Relaxed structures: Au(111) on SnO2(100) (rutile structure)

The metal film is strained to fit the substrate, and the learned potential PET-MAD placed it. DFT then relaxed the substrate's upper half and the film's two nearest planes, with the rest of the film rigid.

The substrate's slab alone (40 O and 20 Sn atoms), relaxed in r2SCAN+rVV10:
60
Lattice="-4.746 -6.3949 0 9.4919 -3.1974 0 0 0 29.7877" pbc="T T F"
O 0.671 -7.993 5.5
O 5.417 -7.993 5.5
O 0.672 -4.796 5.5
O 5.417 -4.796 5.5
O 0.671 -1.598 5.5
Sn -4.683 -6.394 6.531
Sn 0.063 -6.394 6.531
Sn 4.809 -6.394 6.531
Sn 0.063 -3.197 6.531
Sn 4.809 -3.197 6.531
O 3.701 -7.993 7.392
O -1.045 -4.796 7.392
O 3.701 -4.796 7.392
O -1.045 -1.599 7.392
O 3.701 -1.599 7.392
O -3.343 -6.395 8.046
O 1.403 -6.395 8.046
O 6.149 -6.395 8.046
O 1.403 -3.197 8.046
O 6.149 -3.197 8.046
Sn 2.372 -7.994 8.936
Sn -2.374 -4.796 8.936
Sn 2.372 -4.796 8.936
Sn 7.118 -4.796 8.936
Sn 2.372 -1.599 8.936
O -1.451 -6.395 9.857
O 3.295 -6.395 9.857
O -1.451 -3.197 9.857
O 3.295 -3.197 9.857
O 8.041 -3.197 9.857
O 0.922 -7.994 10.386
O 5.668 -7.994 10.386
O 0.922 -4.796 10.386
O 5.668 -4.796 10.386
O 0.922 -1.599 10.386
Sn -0.001 -6.395 11.308
Sn 4.745 -6.395 11.308
Sn -0.001 -3.197 11.308
Sn 4.745 -3.197 11.308
Sn -0.001 0 11.308
O 3.776 -7.994 12.197
O -0.97 -4.796 12.197
O 3.776 -4.796 12.197
O -0.97 -1.599 12.197
O 3.776 -1.599 12.197
O -3.418 -6.395 12.85
O 1.328 -6.395 12.85
O 6.074 -6.395 12.85
O 1.328 -3.197 12.85
O 6.074 -3.197 12.85
Sn 2.436 -7.994 13.711
Sn -2.31 -4.796 13.711
Sn 2.436 -4.796 13.711
Sn 7.182 -4.796 13.711
Sn 2.436 -1.599 13.711
O -1.703 -6.395 14.743
O 3.043 -6.395 14.743
O -1.703 -3.198 14.743
O 3.043 -3.198 14.743
O 7.789 -3.198 14.743

The strained film alone (40 Au atoms), relaxed in r2SCAN+rVV10:
40
Lattice="-4.746 -6.3949 0 9.4919 -3.1974 0 0 0 29.7877" pbc="T T F"
Au 3.842 -8.387 17.195
Au -0.903 -6.788 17.195
Au 1.944 -6.149 17.195
Au 4.792 -5.51 17.195
Au 7.639 -4.87 17.195
Au -2.802 -4.55 17.195
Au 0.046 -3.911 17.195
Au 2.893 -3.271 17.195
Au 5.741 -2.632 17.195
Au 0.995 -1.033 17.195
Au 0.715 -7.34 19.504
Au 3.563 -6.7 19.504
Au 6.41 -6.061 19.504
Au -4.031 -5.741 19.504
Au -1.183 -5.101 19.504
Au 1.664 -4.462 19.504
Au 4.512 -3.823 19.504
Au 7.359 -3.183 19.504
Au -0.234 -2.224 19.504
Au 2.613 -1.584 19.504
Au 2.323 -7.884 21.774
Au 5.17 -7.245 21.774
Au -2.423 -6.286 21.774
Au 0.424 -5.646 21.774
Au 3.272 -5.007 21.774
Au 6.119 -4.367 21.774
Au 8.967 -3.728 21.774
Au -1.474 -3.408 21.774
Au 1.373 -2.768 21.774
Au 4.221 -2.129 21.774
Au 3.905 -8.417 24.141
Au -0.841 -6.819 24.141
Au 2.006 -6.179 24.141
Au 4.854 -5.54 24.141
Au 7.701 -4.9 24.141
Au -2.74 -4.58 24.141
Au 0.108 -3.941 24.141
Au 2.955 -3.301 24.141
Au 5.803 -2.662 24.141
Au 1.057 -1.063 24.141
